Relaxed structures: P4/mmm TiAl(110) on P-6m2 TaN(10-10)

1 cell of TiAl(110) on 2 of TaN(10-10), with [001] along [1-213]; the film is strained by +3.8% and +0.9% in the plane and −2.2% along its normal. The learned potential PET-MAD placed the film on the substrate, for up to three pairs of terminations. DFT then relaxed up to 6 Å on each side of the interface, with the rest of the substrate held and the rest of the film rigid, and the same atoms of each slab alone.

The strained slab of P4/mmm TiAl(110) alone (6 Al and 6 Ti atoms), relaxed in r2SCAN+rVV10:
12
Lattice="2.8808 2.9305 0 -2.8808 2.9305 0 0 0 23.04" pbc="T T F"
Al -1.448 1.49 6.704
Ti 1.433 1.49 6.721
Al -0.006 0.023 8.567
Ti -0.005 2.953 8.635
Al -1.444 1.487 10.543
Ti 1.437 1.486 10.552
Al -0.003 0.02 12.475
Ti -0.002 2.952 12.474
Al -1.444 1.485 14.437
Ti 1.437 1.484 14.388
Al -0.008 0.02 16.329
Ti -0.006 2.95 16.311
